Relaxed crystal structures

NiIn (Cmcm), relaxed in r2SCAN:
{"group": "Cmcm", "cell": {"a": 3.186, "b": 9.764, "c": 4.07}, "sites": [["In", "4c", 0, 0.1481, 0.25], ["Ni", "4c", 0, 0.4257, 0.25]]}

NiBi (Cmcm), relaxed in PBEsol:
{"group": "Cmcm", "cell": {"a": 3.689, "b": 9.944, "c": 3.983}, "sites": [["Bi", "4c", 0, 0.1401, 0.25], ["Ni", "4c", 0, 0.424, 0.25]]}

NiCd (Cmcm), relaxed in r2SCAN:
{"group": "Cmcm", "cell": {"a": 2.838, "b": 10.078, "c": 4.189}, "sites": [["Cd", "4c", 0, 0.1612, 0.25], ["Ni", "4c", 0, 0.4349, 0.25]]}

CoSi (Cmcm), relaxed in r2SCAN:
{"group": "Cmcm", "cell": {"a": 2.597, "b": 8.708, "c": 3.823}, "sites": [["Co", "4c", 0, 0.147, 0.25], ["Si", "4c", 0, 0.4102, 0.25]]}
